Relaxed structures from a DFT study of the Σ83 (119)[1-10] symmetric tilt grain boundary in fcc Al

They can include metastable forms and reference structures, such as a clean host or a free molecule. Learned potentials proposed many of the starting structures, and made any amorphous part.

One form of the boundary (Al60), relaxed in r2SCAN:
60
Lattice="2.8246 0 0 1.4123 12.8669 0 0 0 27.0047" pbc="T T T"
Al 1.413 8.1 0.409
Al 1.413 11 0.985
Al 2.825 0.846 1.506
Al 2.825 3.614 1.826
Al 2.825 6.391 2.156
Al 2.825 9.249 2.527
Al 2.825 12.001 3.353
Al 1.412 1.945 3.704
Al 1.412 4.709 3.972
Al 1.412 7.61 4.229
Al 2.824 9.815 5.167
Al 2.825 3.127 5.949
Al 2.825 6.057 5.928
Al 1.411 0.488 6.052
Al 1.412 11.107 7.042
Al 1.412 8.153 7.198
Al 1.412 5.022 7.936
Al 1.412 2.318 8.264
Al 2.824 12.549 8.854
Al 2.824 9.725 9.103
Al 2.824 6.929 9.464
Al 2.824 4.051 10.086
Al 2.824 1.33 10.564
Al 1.412 11.385 10.966
Al 1.412 8.624 11.298
Al 1.412 5.846 11.709
Al 1.412 3.012 12.298
Al 1.412 0.201 12.747
Al 2.824 10.314 13.149
Al 2.824 7.548 13.495
Al 2.824 4.767 13.911
Al 2.824 1.867 14.487
Al 1.412 12.021 15.009
Al 1.412 9.253 15.329
Al 1.412 6.476 15.658
Al 1.412 3.618 16.03
Al 1.412 0.866 16.856
Al 2.825 10.922 17.206
Al 2.825 8.158 17.474
Al 2.825 5.256 17.731
Al 1.413 3.051 18.669
Al 1.412 6.809 19.43
Al 1.412 9.74 19.451
Al 2.826 12.378 19.554
Al 2.825 1.76 20.544
Al 2.825 4.714 20.7
Al 2.825 7.845 21.438
Al 2.825 10.549 21.767
Al 1.413 0.318 22.356
Al 1.413 3.142 22.606
Al 1.413 5.938 22.967
Al 1.412 8.815 23.589
Al 1.413 11.536 24.066
Al 2.825 1.481 24.468
Al 2.825 4.243 24.8
Al 2.825 7.021 25.211
Al 2.825 9.855 25.8
Al 2.825 12.666 26.25
Al 1.413 2.553 26.652
Al 1.413 5.319 26.997

One form of the boundary (Al60), relaxed in r2SCAN:
60
Lattice="2.8246 0 0 1.4123 12.8669 0 0 0 26.8895" pbc="T T T"
Al 2.509 7.423 0.096
Al 2.453 10.183 0.431
Al 1.018 0.091 0.768
Al 1.067 2.89 1.209
Al 1.152 5.728 1.927
Al 1.071 8.481 2.309
Al 3.832 11.293 2.573
Al 2.355 1.204 2.921
Al 2.635 3.849 3.448
Al 2.641 6.834 4.289
Al 2.465 9.696 4.411
Al 2.204 12.548 4.718
Al 1.994 1.943 5.643
Al 1.374 4.686 5.593
Al 1.288 8.376 6.477
Al 3.493 11.12 6.527
Al 2.91 6.115 7.401
Al 3.171 3.263 7.708
Al 0.522 0.4 7.831
Al 1.929 10.282 8.672
Al 1.648 7.637 9.199
Al 1.714 4.859 9.546
Al 1.777 2.048 9.81
Al 3.27 12.161 10.193
Al 3.185 9.323 10.911
Al 3.136 6.525 11.351
Al 3.159 3.749 11.688
Al 0.39 0.989 12.024
Al 1.786 11.097 12.471
Al 1.745 8.203 13.093
Al 1.728 5.444 13.541
Al 1.784 2.684 13.876
Al 3.219 12.776 14.213
Al 3.17 9.977 14.653
Al 3.085 7.139 15.371
Al 3.166 4.386 15.754
Al 0.405 1.574 16.018
Al 1.882 11.663 16.365
Al 1.602 9.018 16.893
Al 1.596 6.033 17.734
Al 1.772 3.171 17.856
Al 2.033 0.319 18.163
Al 2.863 8.181 19.037
Al 2.242 10.924 19.087
Al 2.949 4.491 19.921
Al 0.744 1.747 19.971
Al 1.327 6.752 20.846
Al 1.066 9.604 21.153
Al 3.715 12.467 21.275
Al 2.308 2.585 22.116
Al 2.589 5.23 22.644
Al 2.523 8.008 22.991
Al 2.46 10.819 23.255
Al 0.967 0.706 23.637
Al 1.052 3.543 24.356
Al 1.101 6.342 24.796
Al 1.078 9.117 25.133
Al 3.847 11.878 25.468
Al 2.451 1.77 25.915
Al 2.492 4.664 26.538

One form of the boundary (Al62), relaxed in r2SCAN:
62
Lattice="2.8246 0 0 1.4123 12.8669 0 0 0 27.7421" pbc="T T T"
Al 3.159 8.812 0.072
Al 3.205 11.548 0.456
Al 1.803 1.484 0.822
Al 1.748 4.326 1.275
Al 1.678 7.127 1.918
Al 1.765 9.862 2.316
Al 1.825 12.679 2.6
Al 0.464 2.614 2.96
Al 3.021 5.271 3.488
Al 3.017 8.217 4.301
Al 3.194 11.078 4.424
Al 2.033 1.072 4.735
Al 1.451 6.075 5.636
Al 0.836 3.331 5.675
Al 1.542 9.764 6.491
Al 2.157 12.509 6.53
Al 2.739 7.506 7.431
Al 2.487 4.644 7.742
Al 2.311 1.784 7.864
Al 3.727 11.705 8.677
Al 1.17 9.048 9.205
Al 1.119 6.245 9.566
Al 1.059 3.429 9.85
Al 0.972 0.694 10.248
Al 2.454 10.759 10.891
Al 2.509 7.918 11.344
Al 2.499 5.114 11.709
Al 2.452 2.379 12.093
Al 3.848 12.506 12.529
Al 1.059 9.65 13.018
Al 1.095 6.794 13.508
Al 1.078 4.055 13.943
Al 1.032 1.319 14.327
Al 2.434 11.382 14.693
Al 2.489 8.541 15.146
Al 2.559 5.74 15.789
Al 2.472 3.004 16.187
Al 2.412 0.188 16.471
Al 3.773 10.252 16.831
Al 1.216 7.596 17.359
Al 1.22 4.65 18.172
Al 1.043 1.789 18.295
Al 2.204 11.795 18.606
Al 2.786 6.792 19.507
Al 3.401 9.536 19.546
Al 2.08 0.358 20.401
Al 2.695 3.103 20.362
Al 1.498 5.361 21.302
Al 1.749 8.223 21.613
Al 1.926 11.083 21.736
Al 0.51 1.162 22.548
Al 3.067 3.819 23.076
Al 3.118 6.622 23.437
Al 3.178 9.438 23.721
Al 3.265 12.173 24.119
Al 1.783 2.108 24.762
Al 1.728 4.949 25.215
Al 1.738 7.753 25.58
Al 1.785 10.488 25.964
Al 0.389 0.361 26.4
Al 0.353 3.217 26.889
Al 3.142 6.073 27.379

One form of the boundary (Al60), relaxed in r2SCAN:
60
Lattice="2.8246 0 0 1.4123 12.8669 0 0 0 26.8332" pbc="T T T"
Al 2.825 8.659 0.047
Al 2.825 11.428 0.443
Al 1.412 1.316 0.895
Al 1.412 4.039 1.326
Al 1.412 6.951 1.841
Al 1.412 9.744 2.213
Al 1.412 12.561 2.661
Al 2.825 2.329 3.219
Al 2.825 5.096 3.426
Al 2.825 8.116 4.05
Al 2.825 10.95 4.314
Al 1.412 0.638 5.277
Al 1.412 3.419 5.38
Al 1.412 6.188 5.442
Al 1.412 9.648 6.15
Al 2.825 7.583 7.235
Al 2.825 1.95 7.442
Al 2.825 4.764 7.397
Al 1.412 11.993 7.793
Al 1.412 9.292 8.821
Al 1.412 6.387 9.247
Al 1.412 3.577 9.459
Al 1.412 0.826 9.694
Al 2.825 11.032 10.321
Al 2.825 8.127 10.932
Al 2.825 5.29 11.331
Al 2.825 2.504 11.628
Al 1.412 12.662 12.062
Al 1.412 9.888 12.541
Al 1.412 7.032 13.091
Al 1.412 4.208 13.463
Al 1.412 1.439 13.86
Al 2.825 11.551 14.311
Al 2.825 8.828 14.743
Al 2.825 5.916 15.257
Al 2.825 3.123 15.63
Al 2.825 0.305 16.078
Al 1.412 10.538 16.635
Al 1.412 7.77 16.842
Al 1.412 4.751 17.467
Al 1.412 1.917 17.731
Al 2.825 12.229 18.693
Al 2.825 9.448 18.796
Al 2.825 6.679 18.858
Al 2.825 3.218 19.566
Al 1.412 5.284 20.651
Al 1.412 8.103 20.813
Al 1.412 10.917 20.859
Al 2.825 0.874 21.209
Al 2.825 3.575 22.237
Al 2.825 6.48 22.663
Al 2.825 9.289 22.876
Al 2.825 12.041 23.111
Al 1.412 1.834 23.737
Al 1.412 4.74 24.349
Al 1.412 7.577 24.748
Al 1.412 10.363 25.044
Al 2.825 0.205 25.478
Al 2.825 2.978 25.958
Al 2.825 5.835 26.507

The cleaved cell (Al60), relaxed in r2SCAN:
60
Lattice="2.8246 0 0 1.4123 12.8669 0 0 0 39.8895" pbc="T T F"
Al 3.215 11.41 6.864
Al 3.213 8.651 7.259
Al 3.217 5.9 7.686
Al 0.402 3.142 8.103
Al 0.395 0.365 8.444
Al 1.805 10.374 9.061
Al 1.803 7.596 9.478
Al 1.808 4.83 9.906
Al 1.811 2.065 10.309
Al 3.224 12.164 10.717
Al 3.215 9.318 11.26
Al 3.211 6.532 11.709
Al 3.219 3.771 12.131
Al 0.412 0.992 12.514
Al 1.808 11.064 12.918
Al 1.788 8.204 13.457
Al 1.785 5.457 13.942
Al 1.827 2.69 14.318
Al 3.251 12.754 14.657
Al 3.206 9.947 15.086
Al 3.142 7.145 15.745
Al 3.208 4.393 16.175
Al 0.446 1.565 16.459
Al 1.92 11.636 16.807
Al 1.659 8.989 17.318
Al 1.66 6.039 18.121
Al 1.807 3.175 18.285
Al 2.073 0.312 18.593
Al 2.921 8.161 19.468
Al 2.293 10.902 19.53
Al 0.802 1.727 20.422
Al 2.999 4.469 20.36
Al 1.366 6.746 21.297
Al 1.101 9.608 21.604
Al 3.779 12.472 21.768
Al 2.365 2.555 22.572
Al 2.626 5.202 23.083
Al 2.565 7.999 23.43
Al 2.501 10.826 23.715
Al 1.023 0.712 24.144
Al 1.088 3.513 24.804
Al 1.133 6.321 25.232
Al 1.121 9.123 25.572
Al 3.904 11.89 25.948
Al 2.494 1.771 26.433
Al 2.514 4.63 26.971
Al 2.53 7.425 27.376
Al 2.513 10.204 27.758
Al 1.093 0.099 28.18
Al 1.096 2.885 28.629
Al 1.105 5.73 29.172
Al 1.105 8.499 29.58
Al 3.927 11.263 29.983
Al 2.509 1.163 30.412
Al 2.511 3.941 30.828
Al 2.513 6.798 31.445
Al 2.521 9.575 31.787
Al 2.511 12.333 32.204
Al 1.095 2.218 32.631
Al 1.096 4.976 33.025

The cleaved cell (Al60), relaxed in r2SCAN:
60
Lattice="2.8246 0 0 1.4123 12.8669 0 0 0 39.8895" pbc="T T F"
Al 0.383 0.293 6.592
Al 1.8 10.4 7.005
Al 1.804 7.625 7.451
Al 1.804 4.875 7.899
Al 1.802 2.098 8.219
Al 3.219 12.13 8.791
Al 3.209 9.329 9.234
Al 3.208 6.559 9.695
Al 3.211 3.798 10.119
Al 0.405 1.043 10.491
Al 1.804 11.071 10.963
Al 1.786 8.244 11.483
Al 1.78 5.493 11.959
Al 1.816 2.733 12.335
Al 3.244 12.795 12.672
Al 3.205 9.973 13.126
Al 3.133 7.169 13.793
Al 3.214 4.419 14.189
Al 0.438 1.598 14.474
Al 1.918 11.675 14.837
Al 1.654 9.022 15.368
Al 1.647 6.066 16.176
Al 1.812 3.194 16.309
Al 2.07 0.341 16.628
Al 2.912 8.205 17.529
Al 2.279 10.951 17.581
Al 0.789 1.783 18.436
Al 2.974 4.517 18.376
Al 1.37 6.761 19.337
Al 1.113 9.627 19.656
Al 3.777 12.492 19.802
Al 2.366 2.557 20.612
Al 2.629 5.208 21.13
Al 2.568 8.014 21.491
Al 2.513 10.837 21.786
Al 1.018 0.721 22.189
Al 1.092 3.509 22.851
Al 1.138 6.319 23.282
Al 1.123 9.133 23.637
Al 3.91 11.904 24.022
Al 2.502 1.781 24.509
Al 2.519 4.604 25.014
Al 2.533 7.42 25.435
Al 2.52 10.218 25.838
Al 1.099 0.108 26.265
Al 1.102 2.886 26.724
Al 1.111 5.712 27.187
Al 1.113 8.517 27.589
Al 3.931 11.32 28.078
Al 2.514 1.204 28.524
Al 2.517 3.951 28.935
Al 2.52 6.81 29.384
Al 2.521 9.557 29.792
Al 2.52 12.369 30.367
Al 1.106 2.237 30.792
Al 1.105 5.066 31.068
Al 1.107 7.857 31.643
Al 3.934 10.604 31.988
Al 2.519 3.399 32.89
Al 2.518 6.112 33.297
